Relaxed structures from a DFT study of Os on Ti's site at the prismatic ⟨a⟩ edge dislocation in Ti (P63/mmc)

They can include metastable forms and reference structures, such as a clean host or a free molecule. Learned potentials proposed many of the starting structures, and made any amorphous part.

The defect in the dipole's cell (OsTi647), relaxed in PBEsol with the first 426 atoms held:
648
Lattice="39.0903 0 0 1.3669 30.2865 0 0 0 9.1859" pbc="T T T"
Ti 35.373 1.464 0.001
Ti 38.375 1.549 0.001
Ti 2.349 1.72 0.001
Ti 5.351 1.794 0.001
Ti 8.366 1.8 0.001
Ti 11.387 1.804 0.001
Ti 14.396 1.802 0.001
Ti 36.849 3.979 0.001
Ti 0.764 4.079 0.001
Ti 3.854 4.269 0.001
Ti 6.862 4.295 0.001
Ti 9.87 4.295 0.001
Ti 12.877 4.305 0.001
Ti 38.282 6.525 0.001
Ti 2.228 6.642 0.002
Ti 5.391 6.898 0.001
Ti 8.375 6.884 0.002
Ti 11.351 6.891 0.001
Ti 36.578 9 0.001
Ti 39.423 9.109 0.001
Ti 3.113 9.296 0.001
Ti 5.839 9.607 0.001
Ti 8.523 9.632 0
Ti 11.192 9.638 0.001
Ti 37.869 11.627 0.001
Ti 1.561 11.802 0.001
Ti 4.327 12.024 0.001
Ti 7.117 12.158 0
Ti 9.85 12.176 0
Ti 12.583 12.172 0
Ti 36.386 14.142 0.001
Ti 39.161 14.312 0.001
Ti 2.85 14.49 0
Ti 5.649 14.619 0
Ti 14.035 14.642 0
Ti 8.451 14.713 0
Ti 11.234 14.721 0
Ti 34.924 16.655 0.001
Ti 37.693 16.821 0.001
Ti 1.383 16.986 0.001
Ti 4.19 17.102 0
Ti 15.478 17.134 0
Ti 7.008 17.199 0
Ti 12.66 17.216 0
Ti 9.834 17.254 0
Ti 30.769 19.231 0.002
Ti 33.468 19.152 0.001
Ti 36.209 19.306 0.001
Ti 19.756 19.527 0.001
Ti 38.987 19.47 0.001
Ti 2.712 19.585 0
Ti 16.933 19.626 0.001
Ti 5.546 19.679 0
Ti 8.393 19.742 0
Ti 14.098 19.705 0
Ti 11.25 19.751 0
Ti 34.741 21.741 0.002
Ti 24.06 21.888 0.001
Ti 32.104 21.859 0
Ti 37.467 21.936 0.001
Ti 1.205 22.046 0.001
Ti 21.252 21.999 0.001
Ti 4.048 22.139 0
Ti 18.423 22.095 0.001
Ti 6.919 22.209 0
Ti 9.806 22.24 0
Ti 12.693 22.23 0
Ti 15.567 22.177 0
Ti 26.202 24.34 0.001
Ti 35.342 24.343 0.001
Ti 29.25 24.415 0.001
Ti 32.283 24.418 0.001
Ti 23.085 24.453 0.001
Ti 38.474 24.483 0.001
Ti 2.381 24.583 0.001
Ti 17.145 24.63 0.001
Ti 20.098 24.551 0.001
Ti 5.343 24.656 0.001
Ti 8.299 24.703 0.001
Ti 11.252 24.716 0.001
Ti 14.201 24.69 0
Ti 24.738 26.79 0.001
Ti 27.73 26.785 0.001
Ti 30.761 26.802 0.001
Ti 33.795 26.784 0.001
Ti 36.793 26.791 0.001
Ti 21.702 26.948 0.001
Ti 39.858 26.967 0.001
Ti 3.774 27.076 0.001
Ti 6.763 27.138 0.001
Ti 15.732 27.129 0.001
Ti 18.709 27.059 0.001
Ti 9.754 27.17 0.001
Ti 12.748 27.167 0.001
Ti 32.27 29.225 0.001
Ti 35.273 29.254 0.001
Ti 38.268 29.313 0.001
Ti 2.236 29.48 0.001
Ti 20.234 29.476 0.001
Ti 5.241 29.573 0.001
Ti 8.236 29.614 0.001
Ti 11.249 29.623 0.001
Ti 14.257 29.614 0.001
Ti 17.243 29.571 0.001
Ti 33.896 0.686 2.298
Ti 36.899 0.769 2.298
Ti 0.867 0.935 2.298
Ti 3.864 1.004 2.298
Ti 6.856 1.041 2.298
Ti 9.875 1.048 2.298
Ti 12.889 1.037 2.298
Ti 15.872 0.995 2.297
Ti 35.368 3.178 2.298
Ti 38.373 3.281 2.298
Ti 2.346 3.454 2.298
Ti 5.339 3.489 2.298
Ti 8.357 3.471 2.298
Ti 11.383 3.473 2.298
Ti 14.395 3.491 2.297
Ti 36.776 5.669 2.298
Ti 0.678 5.772 2.298
Ti 3.771 5.925 2.298
Ti 6.843 5.861 2.298
Ti 9.865 5.852 2.298
Ti 12.887 5.869 2.298
Ti 38.002 8.199 2.298
Ti 1.756 8.311 2.298
Ti 7.156 8.42 2.299
Ti 9.861 8.409 2.297
Ti 12.566 8.43 2.298
Ti 4.507 8.522 2.297
Ti 36.501 10.655 2.298
Ti 39.325 10.765 2.298
Ti 3.027 10.933 2.298
Ti 8.491 11.031 2.296
Ti 11.216 11.036 2.297
Ti 5.783 11.106 2.297
Ti 37.844 13.247 2.298
Ti 1.539 13.408 2.297
Ti 4.312 13.583 2.297
Ti 7.101 13.678 2.296
Ti 9.845 13.676 2.296
Ti 12.59 13.691 2.296
Ti 36.382 15.738 2.298
Ti 39.16 15.911 2.297
Ti 2.842 16.089 2.297
Ti 5.642 16.208 2.297
Ti 14.029 16.231 2.296
Ti 8.444 16.283 2.297
Ti 11.225 16.29 2.296
Ti 32.136 18.089 2.298
Ti 34.911 18.2 2.297
Ti 37.671 18.414 2.297
Ti 1.352 18.601 2.297
Ti 4.16 18.729 2.297
Ti 18.306 18.656 2.297
Ti 6.988 18.82 2.297
Ti 12.653 18.835 2.297
Ti 15.484 18.76 2.297
Ti 9.82 18.866 2.297
Ti 28.109 20.615 2.298
Ti 30.764 20.632 2.299
Ti 33.42 20.626 2.297
Ti 25.404 20.86 2.297
Ti 36.125 20.921 2.298
Ti 22.653 21.05 2.297
Ti 38.881 21.12 2.297
Ti 2.621 21.239 2.297
Ti 19.839 21.173 2.297
Ti 5.482 21.335 2.297
Ti 16.987 21.277 2.297
Ti 8.358 21.395 2.297
Ti 11.242 21.402 2.297
Ti 14.12 21.357 2.297
Ti 27.789 23.342 2.298
Ti 30.766 23.388 2.298
Ti 33.743 23.352 2.298
Ti 24.649 23.554 2.298
Ti 36.908 23.605 2.297
Ti 21.61 23.662 2.297
Ti 39.953 23.716 2.297
Ti 3.851 23.811 2.297
Ti 15.668 23.847 2.297
Ti 18.626 23.76 2.297
Ti 6.816 23.886 2.297
Ti 9.772 23.919 2.297
Ti 12.721 23.905 2.297
Ti 26.248 25.973 2.297
Ti 29.251 25.974 2.297
Ti 32.269 25.979 2.297
Ti 35.276 25.988 2.297
Ti 23.175 26.125 2.297
Ti 20.179 26.227 2.297
Ti 38.375 26.168 2.297
Ti 2.291 26.268 2.297
Ti 5.279 26.346 2.297
Ti 17.201 26.312 2.297
Ti 8.265 26.399 2.297
Ti 11.247 26.414 2.297
Ti 14.226 26.38 2.297
Ti 30.754 28.475 2.297
Ti 33.778 28.474 2.297
Ti 36.784 28.528 2.297
Ti 21.695 28.668 2.297
Ti 39.85 28.698 2.297
Ti 3.764 28.789 2.297
Ti 6.75 28.849 2.297
Ti 15.731 28.833 2.297
Ti 18.706 28.764 2.297
Ti 9.744 28.885 2.297
Ti 12.745 28.879 2.297
Ti 35.373 1.464 4.594
Ti 38.375 1.549 4.594
Ti 2.349 1.72 4.594
Ti 5.351 1.794 4.594
Ti 8.366 1.8 4.594
Ti 11.387 1.803 4.594
Ti 14.396 1.802 4.594
Ti 36.849 3.979 4.594
Ti 0.764 4.079 4.594
Ti 3.854 4.269 4.594
Ti 6.862 4.295 4.594
Ti 9.87 4.295 4.594
Ti 12.877 4.305 4.594
Ti 38.282 6.525 4.594
Ti 2.228 6.642 4.595
Ti 5.39 6.898 4.594
Ti 8.375 6.884 4.595
Ti 11.351 6.89 4.594
Ti 36.578 9 4.594
Ti 39.423 9.109 4.594
Ti 3.113 9.296 4.594
Ti 5.839 9.607 4.594
Ti 8.523 9.632 4.593
Ti 11.192 9.638 4.594
Ti 37.869 11.626 4.594
Ti 1.561 11.802 4.594
Ti 4.327 12.024 4.593
Ti 7.117 12.158 4.593
Ti 9.85 12.176 4.593
Ti 12.583 12.172 4.593
Ti 36.386 14.142 4.594
Ti 39.161 14.313 4.594
Ti 2.85 14.49 4.593
Ti 5.649 14.619 4.593
Ti 14.035 14.642 4.593
Ti 8.451 14.714 4.593
Ti 11.234 14.721 4.593
Ti 34.924 16.655 4.594
Ti 37.693 16.821 4.594
Ti 1.383 16.986 4.594
Ti 4.19 17.102 4.593
Ti 15.478 17.134 4.593
Ti 7.008 17.199 4.593
Ti 12.66 17.216 4.593
Ti 9.834 17.254 4.593
Ti 30.769 19.231 4.595
Ti 33.469 19.152 4.594
Ti 36.209 19.306 4.594
Ti 19.756 19.527 4.594
Ti 38.987 19.47 4.594
Ti 2.712 19.585 4.593
Ti 16.933 19.626 4.593
Ti 5.546 19.679 4.593
Ti 8.393 19.742 4.593
Ti 14.098 19.705 4.593
Ti 11.25 19.751 4.593
Ti 26.777 21.735 4.591
Ti 34.741 21.741 4.595
Ti 24.06 21.888 4.594
Ti 29.419 21.854 4.593
Ti 32.104 21.858 4.592
Ti 37.467 21.935 4.594
Ti 1.205 22.046 4.594
Ti 21.252 21.999 4.594
Ti 4.048 22.139 4.593
Ti 18.423 22.095 4.593
Ti 6.919 22.209 4.593
Ti 9.806 22.24 4.593
Ti 12.693 22.23 4.593
Ti 15.567 22.177 4.593
Ti 26.202 24.34 4.594
Ti 35.342 24.343 4.594
Ti 29.249 24.415 4.594
Ti 32.283 24.418 4.594
Ti 23.085 24.453 4.594
Ti 38.474 24.483 4.594
Ti 2.381 24.582 4.593
Ti 17.145 24.63 4.593
Ti 20.098 24.551 4.594
Ti 5.343 24.656 4.594
Ti 8.299 24.703 4.593
Ti 11.252 24.716 4.593
Ti 14.201 24.69 4.593
Ti 24.738 26.79 4.594
Ti 27.73 26.785 4.594
Ti 30.761 26.802 4.594
Ti 33.795 26.784 4.594
Ti 36.793 26.791 4.594
Ti 21.702 26.948 4.594
Ti 39.858 26.967 4.594
Ti 3.774 27.076 4.594
Ti 6.763 27.138 4.594
Ti 15.732 27.129 4.594
Ti 18.709 27.059 4.594
Ti 9.754 27.17 4.594
Ti 12.748 27.167 4.594
Ti 32.27 29.225 4.594
Ti 35.273 29.254 4.594
Ti 38.268 29.313 4.594
Ti 2.236 29.48 4.594
Ti 20.234 29.476 4.594
Ti 5.241 29.573 4.594
Ti 8.236 29.614 4.594
Ti 11.249 29.623 4.594
Ti 14.257 29.615 4.594
Ti 17.243 29.571 4.594
Ti 33.896 0.685 6.891
Ti 36.899 0.769 6.89
Ti 0.867 0.935 6.891
Ti 3.864 1.004 6.89
Ti 6.856 1.041 6.891
Ti 9.875 1.048 6.891
Ti 12.889 1.037 6.89
Ti 15.872 0.995 6.89
Ti 35.368 3.178 6.891
Ti 38.373 3.281 6.891
Ti 2.346 3.454 6.891
Ti 5.339 3.489 6.891
Ti 8.357 3.471 6.891
Ti 11.383 3.473 6.891
Ti 14.395 3.491 6.89
Ti 36.776 5.669 6.891
Ti 0.678 5.773 6.891
Ti 3.771 5.925 6.891
Ti 6.843 5.861 6.89
Ti 9.865 5.852 6.891
Ti 12.887 5.869 6.891
Ti 38.002 8.199 6.891
Ti 1.756 8.311 6.891
Ti 7.156 8.42 6.893
Ti 9.861 8.409 6.89
Ti 12.566 8.43 6.89
Ti 4.507 8.522 6.89
Ti 36.501 10.655 6.891
Ti 39.325 10.765 6.891
Ti 3.027 10.933 6.891
Ti 8.491 11.031 6.889
Ti 11.216 11.037 6.89
Ti 5.783 11.106 6.89
Ti 37.844 13.247 6.891
Ti 1.539 13.408 6.89
Ti 4.312 13.583 6.89
Ti 7.101 13.678 6.889
Ti 9.845 13.676 6.89
Ti 12.59 13.691 6.889
Ti 36.382 15.738 6.891
Ti 39.16 15.911 6.89
Ti 2.842 16.089 6.89
Ti 5.642 16.209 6.89
Ti 14.029 16.231 6.89
Ti 8.444 16.283 6.89
Ti 11.226 16.29 6.89
Ti 32.136 18.089 6.891
Ti 34.912 18.2 6.89
Ti 37.67 18.414 6.89
Ti 1.352 18.601 6.89
Ti 4.16 18.729 6.89
Ti 18.306 18.656 6.89
Ti 6.988 18.82 6.89
Ti 12.653 18.835 6.89
Ti 15.484 18.76 6.89
Ti 9.82 18.866 6.89
Ti 28.108 20.614 6.891
Ti 30.764 20.632 6.891
Ti 33.42 20.626 6.89
Ti 25.404 20.861 6.89
Ti 36.125 20.92 6.891
Ti 22.653 21.05 6.89
Ti 38.881 21.12 6.891
Ti 2.621 21.239 6.89
Ti 19.839 21.173 6.89
Ti 5.482 21.335 6.89
Ti 16.987 21.277 6.89
Ti 8.358 21.395 6.89
Ti 11.242 21.402 6.89
Ti 14.12 21.357 6.89
Ti 27.79 23.342 6.891
Ti 30.766 23.387 6.891
Ti 33.743 23.352 6.891
Ti 24.649 23.554 6.891
Ti 36.907 23.605 6.89
Ti 21.61 23.662 6.89
Ti 39.953 23.716 6.89
Ti 3.851 23.811 6.89
Ti 15.668 23.847 6.89
Ti 18.626 23.76 6.89
Ti 6.816 23.886 6.89
Ti 9.772 23.919 6.89
Ti 12.721 23.905 6.89
Ti 26.248 25.973 6.89
Ti 29.251 25.974 6.89
Ti 32.269 25.979 6.89
Ti 35.276 25.987 6.89
Ti 23.175 26.124 6.89
Ti 20.179 26.227 6.89
Ti 38.375 26.168 6.89
Ti 2.291 26.268 6.89
Ti 5.279 26.346 6.89
Ti 17.201 26.312 6.89
Ti 8.265 26.399 6.89
Ti 11.247 26.414 6.89
Ti 14.226 26.38 6.89
Ti 30.754 28.475 6.89
Ti 33.778 28.474 6.89
Ti 36.784 28.528 6.89
Ti 21.695 28.668 6.89
Ti 39.85 28.698 6.89
Ti 3.764 28.789 6.89
Ti 6.75 28.849 6.89
Ti 15.731 28.832 6.89
Ti 18.706 28.764 6.89
Ti 9.744 28.885 6.89
Ti 12.745 28.879 6.89
Ti 26.777 21.735 9.185
Ti 29.419 21.854 9.185
Ti 26.391 1.421 0.001
Ti 29.376 1.404 0.001
Ti 32.374 1.421 0.001
Ti 23.417 1.455 0.001
Ti 20.426 1.564 0.001
Ti 17.381 1.73 0.001
Ti 24.948 3.929 0.001
Ti 27.826 3.909 0.001
Ti 30.836 3.903 0.001
Ti 33.853 3.913 0.001
Ti 21.907 3.993 0.001
Ti 18.934 4.098 0.001
Ti 15.879 4.289 0.001
Ti 23.414 6.367 0.001
Ti 29.283 6.416 0.001
Ti 32.285 6.387 0.001
Ti 35.29 6.439 0.001
Ti 20.503 6.545 0.001
Ti 26.183 6.609 0.001
Ti 17.47 6.688 0.001
Ti 14.333 6.92 0.001
Ti 30.768 8.914 0.001
Ti 33.689 8.91 0.001
Ti 22.191 9.045 0.002
Ti 27.61 9.014 0.002
Ti 19.366 9.129 0.001
Os 24.736 9.184 0.002
Ti 16.61 9.346 0.001
Ti 13.876 9.628 0.001
Ti 29.389 11.382 0.001
Ti 32.218 11.431 0.001
Ti 35.057 11.507 0.001
Ti 23.737 11.609 0.002
Ti 26.608 11.6 0.001
Ti 20.955 11.672 0.002
Ti 18.164 11.851 0.001
Ti 15.383 12.052 0.001
Ti 30.807 13.975 0.001
Ti 33.593 14.027 0.001
Ti 25.201 14.132 0.002
Ti 27.995 14.051 0.002
Ti 22.418 14.243 0.002
Ti 19.637 14.37 0.001
Ti 16.848 14.522 0.001
Ti 26.64 16.643 0.002
Ti 29.415 16.573 0.002
Ti 32.146 16.577 0.002
Ti 23.856 16.773 0.001
Ti 21.084 16.899 0.001
Ti 18.294 17.027 0.001
Ti 28.067 19.154 0.002
Ti 25.328 19.263 0.001
Ti 22.556 19.41 0.001
Ti 29.247 29.224 0.001
Ti 23.262 29.316 0.001
Ti 26.258 29.251 0.001
Ti 23.722 8.081 2.218
Ti 25.201 10.562 2.23
Ti 27.88 0.64 2.294
Ti 24.88 0.669 2.301
Ti 30.887 0.663 2.299
Ti 21.882 0.758 2.299
Ti 18.849 0.917 2.295
Ti 26.393 3.092 2.315
Ti 29.357 3.119 2.29
Ti 32.356 3.142 2.294
Ti 23.398 3.162 2.276
Ti 20.405 3.283 2.305
Ti 17.371 3.451 2.301
Ti 24.941 5.549 2.318
Ti 27.842 5.589 2.259
Ti 30.802 5.596 2.296
Ti 33.792 5.61 2.292
Ti 21.986 5.67 2.319
Ti 19.013 5.792 2.29
Ti 15.945 5.94 2.298
Ti 29.329 8.086 2.254
Ti 32.243 8.064 2.293
Ti 35.14 8.111 2.3
Ti 20.818 8.21 2.298
Ti 17.97 8.345 2.308
Ti 15.22 8.548 2.297
Ti 30.835 10.548 2.313
Ti 28 10.592 2.321
Ti 33.673 10.574 2.293
Ti 22.363 10.654 2.284
Ti 19.512 10.798 2.29
Ti 16.704 10.975 2.3
Ti 13.933 11.128 2.298
Ti 26.559 13.13 2.314
Ti 29.388 13.053 2.275
Ti 32.222 13.057 2.301
Ti 35.038 13.135 2.3
Ti 23.772 13.185 2.303
Ti 20.974 13.289 2.295
Ti 18.177 13.455 2.298
Ti 15.388 13.617 2.296
Ti 30.787 15.547 2.298
Ti 27.986 15.605 2.306
Ti 33.587 15.617 2.295
Ti 25.183 15.708 2.295
Ti 22.405 15.826 2.302
Ti 19.629 15.976 2.299
Ti 16.839 16.129 2.297
Ti 29.41 18.088 2.297
Ti 26.639 18.174 2.301
Ti 23.873 18.349 2.299
Ti 21.102 18.51 2.296
Ti 24.736 28.512 2.294
Ti 27.738 28.464 2.3
Ti 26.479 8.078 2.359
Ti 26.406 1.394 4.594
Ti 29.372 1.406 4.594
Ti 32.383 1.421 4.594
Ti 23.412 1.471 4.594
Ti 20.418 1.56 4.594
Ti 17.389 1.727 4.594
Ti 24.894 3.89 4.594
Ti 27.886 3.911 4.594
Ti 30.856 3.883 4.594
Ti 33.856 3.913 4.594
Ti 21.961 3.985 4.594
Ti 18.946 4.114 4.594
Ti 15.873 4.289 4.594
Ti 26.402 6.382 4.594
Ti 29.318 6.403 4.594
Ti 32.32 6.377 4.594
Ti 35.291 6.433 4.594
Ti 23.484 6.479 4.594
Ti 20.481 6.555 4.594
Ti 17.477 6.675 4.594
Ti 14.332 6.922 4.594
Ti 27.939 8.929 4.594
Ti 30.789 8.867 4.594
Ti 33.69 8.917 4.594
Ti 22.235 8.997 4.595
Ti 25.035 8.985 4.595
Ti 19.4 9.164 4.595
Ti 16.608 9.342 4.594
Ti 13.878 9.628 4.593
Ti 32.25 11.431 4.594
Ti 26.551 11.483 4.594
Ti 29.413 11.46 4.594
Ti 35.059 11.503 4.594
Ti 23.78 11.578 4.595
Ti 20.974 11.661 4.594
Ti 18.18 11.842 4.594
Ti 15.388 12.055 4.593
Ti 28.017 14.004 4.594
Ti 30.793 13.975 4.594
Ti 33.593 14.039 4.594
Ti 25.194 14.134 4.594
Ti 22.412 14.221 4.594
Ti 19.645 14.361 4.594
Ti 16.85 14.522 4.593
Ti 26.633 16.63 4.594
Ti 29.418 16.579 4.595
Ti 32.15 16.573 4.595
Ti 23.86 16.768 4.594
Ti 21.083 16.902 4.594
Ti 18.292 17.026 4.594
Ti 28.069 19.15 4.595
Ti 25.327 19.264 4.594
Ti 22.555 19.408 4.594
Ti 26.245 29.246 4.594
Ti 29.254 29.224 4.594
Ti 23.267 29.313 4.594
Ti 26.479 8.079 6.831
Ti 27.88 0.64 6.894
Ti 24.88 0.669 6.887
Ti 30.887 0.663 6.889
Ti 21.882 0.758 6.889
Ti 18.849 0.917 6.892
Ti 26.393 3.092 6.873
Ti 29.357 3.119 6.898
Ti 32.356 3.142 6.895
Ti 23.398 3.162 6.912
Ti 20.405 3.283 6.883
Ti 17.371 3.451 6.886
Ti 24.941 5.549 6.871
Ti 27.842 5.589 6.929
Ti 30.802 5.597 6.892
Ti 33.791 5.61 6.897
Ti 21.986 5.671 6.87
Ti 19.013 5.792 6.898
Ti 15.945 5.94 6.89
Ti 29.329 8.086 6.934
Ti 32.244 8.064 6.895
Ti 35.14 8.111 6.889
Ti 20.818 8.21 6.891
Ti 17.97 8.345 6.88
Ti 15.22 8.548 6.892
Ti 30.835 10.548 6.875
Ti 28.001 10.592 6.868
Ti 33.673 10.574 6.896
Ti 22.363 10.655 6.904
Ti 19.512 10.798 6.898
Ti 16.704 10.975 6.887
Ti 13.933 11.128 6.889
Ti 26.559 13.13 6.874
Ti 29.388 13.053 6.913
Ti 32.222 13.057 6.887
Ti 35.038 13.135 6.888
Ti 23.772 13.185 6.886
Ti 20.974 13.289 6.893
Ti 18.177 13.456 6.889
Ti 15.388 13.617 6.89
Ti 30.787 15.547 6.891
Ti 27.986 15.605 6.882
Ti 33.588 15.618 6.894
Ti 25.183 15.708 6.893
Ti 22.405 15.825 6.886
Ti 19.629 15.976 6.888
Ti 16.839 16.129 6.89
Ti 29.41 18.088 6.892
Ti 26.639 18.174 6.888
Ti 23.872 18.349 6.889
Ti 21.102 18.51 6.891
Ti 24.736 28.511 6.893
Ti 27.738 28.464 6.887
Ti 23.723 8.082 6.973
Ti 25.2 10.563 6.957

The defect in the perfect supercell (OsTi255), relaxed in PBEsol with the first 30 atoms held:
256
Lattice="23.2114 0 0 11.6057 20.1017 0 0 0 9.1859" pbc="T T T"
Ti 11.606 6.701 0
Ti 10.155 9.213 0
Ti 13.056 9.213 0
Ti 29.014 11.726 0
Ti 21.761 14.239 0
Ti 24.662 14.239 0
Ti 23.212 16.751 0
Ti 11.606 8.376 2.297
Ti 7.254 10.888 2.297
Ti 20.31 13.401 2.297
Ti 23.212 13.401 2.297
Ti 26.113 13.401 2.297
Ti 21.761 15.914 2.297
Ti 24.662 15.914 2.297
Ti 23.212 18.427 2.297
Ti 11.606 6.701 4.593
Ti 10.155 9.213 4.593
Ti 13.056 9.213 4.593
Ti 29.014 11.726 4.593
Ti 21.761 14.239 4.593
Ti 24.662 14.239 4.593
Ti 23.212 16.751 4.593
Ti 11.606 8.376 6.889
Ti 7.254 10.888 6.889
Ti 20.31 13.401 6.889
Ti 23.212 13.401 6.889
Ti 26.113 13.401 6.889
Ti 21.761 15.914 6.889
Ti 24.662 15.914 6.889
Ti 23.212 18.427 6.889
Ti 17.411 1.643 0
Ti 5.751 1.708 0.001
Ti 8.685 1.672 0
Ti 11.598 1.672 0
Ti 14.513 1.67 0
Ti 20.294 1.653 0
Ti 2.611 1.775 0.001
Os 22.869 1.873 0.001
Ti 4.372 4.164 0.001
Ti 7.263 4.188 0
Ti 10.176 4.185 0
Ti 13.08 4.181 0
Ti 15.991 4.173 0
Ti 18.906 4.162 0
Ti 21.772 4.213 0.001
Ti 24.731 4.278 0
Ti 5.829 6.704 0.001
Ti 8.719 6.694 0
Ti 14.527 6.69 0
Ti 17.438 6.682 0
Ti 20.339 6.717 0
Ti 23.235 6.719 0
Ti 26.125 6.726 0.001
Ti 7.259 9.215 0
Ti 15.976 9.198 0
Ti 18.866 9.213 0
Ti 21.76 9.229 0
Ti 24.674 9.228 0
Ti 27.571 9.213 0
Ti 8.707 11.722 0
Ti 11.62 11.717 0
Ti 14.521 11.711 0
Ti 17.407 11.737 0
Ti 20.307 11.737 0
Ti 23.213 11.729 0
Ti 26.114 11.731 0
Ti 10.167 14.215 0
Ti 13.062 14.232 0
Ti 27.561 14.237 0
Ti 30.47 14.232 0
Ti 15.952 14.259 0
Ti 18.851 14.255 0
Ti 11.639 16.749 0.001
Ti 26.113 16.75 0
Ti 29.01 16.735 0
Ti 31.901 16.728 0
Ti 14.454 16.782 0
Ti 17.374 16.788 0
Ti 20.301 16.758 0
Ti 30.463 19.234 0
Ti 33.324 19.159 0.001
Ti 15.866 19.319 0.001
Ti 18.812 19.278 0
Ti 21.745 19.265 0
Ti 24.654 19.262 0
Ti 27.553 19.258 0
Ti 12.824 19.471 0
Ti 21.859 0.774 2.235
Ti 23.316 3.294 2.235
Ti 1.438 0.842 2.345
Ti 7.236 0.845 2.293
Ti 10.152 0.837 2.298
Ti 13.064 0.837 2.296
Ti 15.974 0.83 2.302
Ti 18.896 0.807 2.298
Ti 4.314 0.874 2.262
Ti 11.633 3.348 2.297
Ti 14.541 3.346 2.298
Ti 17.463 3.328 2.293
Ti 20.4 3.296 2.285
Ti 2.966 3.389 2.319
Ti 5.845 3.364 2.309
Ti 8.733 3.351 2.293
Ti 15.982 5.847 2.297
Ti 18.904 5.824 2.293
Ti 21.802 5.844 2.299
Ti 4.374 5.878 2.281
Ti 7.27 5.867 2.3
Ti 10.166 5.859 2.298
Ti 13.068 5.861 2.296
Ti 24.678 5.882 2.312
Ti 17.428 8.347 2.299
Ti 5.808 8.38 2.297
Ti 8.708 8.374 2.294
Ti 14.514 8.365 2.296
Ti 20.322 8.363 2.302
Ti 23.211 8.384 2.292
Ti 26.116 8.382 2.303
Ti 10.158 10.883 2.294
Ti 13.066 10.878 2.298
Ti 15.973 10.864 2.297
Ti 18.863 10.88 2.295
Ti 21.758 10.892 2.297
Ti 24.661 10.892 2.299
Ti 27.564 10.89 2.295
Ti 8.704 13.393 2.297
Ti 11.611 13.382 2.3
Ti 14.521 13.373 2.293
Ti 17.408 13.402 2.299
Ti 29.012 13.398 2.295
Ti 10.154 15.886 2.281
Ti 13.067 15.868 2.309
Ti 15.943 15.923 2.293
Ti 18.842 15.93 2.293
Ti 27.559 15.911 2.299
Ti 30.461 15.905 2.303
Ti 11.606 18.349 2.319
Ti 14.456 18.44 2.261
Ti 20.287 18.433 2.293
Ti 26.108 18.426 2.297
Ti 29.007 18.42 2.292
Ti 31.907 18.4 2.311
Ti 17.361 18.453 2.292
Ti 20.347 1.619 4.594
Ti 2.897 1.704 4.593
Ti 5.769 1.671 4.594
Ti 8.686 1.677 4.593
Ti 11.604 1.671 4.593
Ti 14.513 1.669 4.593
Ti 17.432 1.66 4.593
Ti 23.186 1.691 4.594
Ti 4.392 4.223 4.593
Ti 7.291 4.188 4.593
Ti 10.178 4.182 4.593
Ti 13.084 4.184 4.593
Ti 16.005 4.168 4.593
Ti 18.926 4.151 4.593
Ti 21.828 4.186 4.593
Ti 24.668 4.19 4.594
Ti 5.818 6.704 4.593
Ti 8.72 6.703 4.593
Ti 14.53 6.688 4.593
Ti 17.45 6.672 4.593
Ti 20.334 6.691 4.593
Ti 23.224 6.73 4.594
Ti 26.145 6.695 4.593
Ti 7.262 9.212 4.593
Ti 15.974 9.194 4.593
Ti 18.867 9.215 4.593
Ti 21.767 9.226 4.593
Ti 24.666 9.215 4.593
Ti 27.573 9.22 4.593
Ti 8.711 11.721 4.593
Ti 11.612 11.712 4.593
Ti 14.525 11.711 4.593
Ti 17.412 11.731 4.593
Ti 20.306 11.733 4.593
Ti 23.212 11.731 4.593
Ti 26.117 11.726 4.593
Ti 10.162 14.226 4.593
Ti 13.077 14.208 4.593
Ti 27.567 14.237 4.593
Ti 30.465 14.227 4.593
Ti 15.948 14.256 4.593
Ti 18.857 14.255 4.593
Ti 11.598 16.702 4.594
Ti 26.111 16.75 4.593
Ti 29.017 16.748 4.593
Ti 31.939 16.727 4.593
Ti 14.496 16.787 4.593
Ti 17.397 16.77 4.593
Ti 20.306 16.755 4.593
Ti 30.448 19.239 4.592
Ti 13.031 19.256 4.594
Ti 15.905 19.297 4.593
Ti 18.839 19.268 4.593
Ti 21.748 19.261 4.593
Ti 24.657 19.265 4.593
Ti 27.559 19.253 4.593
Ti 33.369 19.259 4.593
Ti 1.44 0.846 6.841
Ti 7.236 0.845 6.894
Ti 10.152 0.837 6.888
Ti 13.064 0.837 6.891
Ti 15.974 0.831 6.884
Ti 18.895 0.808 6.887
Ti 4.314 0.874 6.925
Ti 11.633 3.348 6.889
Ti 14.54 3.346 6.888
Ti 17.463 3.328 6.893
Ti 20.4 3.297 6.901
Ti 23.314 3.296 6.95
Ti 2.967 3.388 6.868
Ti 5.846 3.363 6.878
Ti 8.733 3.352 6.894
Ti 15.982 5.847 6.889
Ti 18.904 5.825 6.894
Ti 21.802 5.844 6.888
Ti 4.374 5.878 6.906
Ti 7.27 5.867 6.887
Ti 10.166 5.859 6.888
Ti 13.068 5.861 6.89
Ti 24.678 5.882 6.875
Ti 17.428 8.347 6.888
Ti 5.808 8.379 6.889
Ti 8.708 8.374 6.892
Ti 14.514 8.365 6.89
Ti 20.322 8.363 6.885
Ti 23.211 8.384 6.894
Ti 26.116 8.382 6.884
Ti 10.158 10.883 6.892
Ti 13.066 10.879 6.888
Ti 15.973 10.864 6.889
Ti 18.863 10.881 6.891
Ti 21.758 10.892 6.889
Ti 24.661 10.892 6.887
Ti 27.564 10.89 6.891
Ti 8.704 13.393 6.889
Ti 11.611 13.382 6.887
Ti 14.521 13.373 6.894
Ti 17.408 13.402 6.888
Ti 29.012 13.398 6.891
Ti 10.154 15.886 6.906
Ti 13.066 15.869 6.878
Ti 15.942 15.923 6.893
Ti 18.842 15.93 6.894
Ti 27.559 15.911 6.887
Ti 30.461 15.905 6.883
Ti 11.604 18.35 6.868
Ti 14.456 18.44 6.926
Ti 20.287 18.433 6.893
Ti 26.108 18.426 6.889
Ti 29.008 18.419 6.894
Ti 31.907 18.401 6.875
Ti 17.361 18.453 6.895
Ti 21.861 0.774 6.953
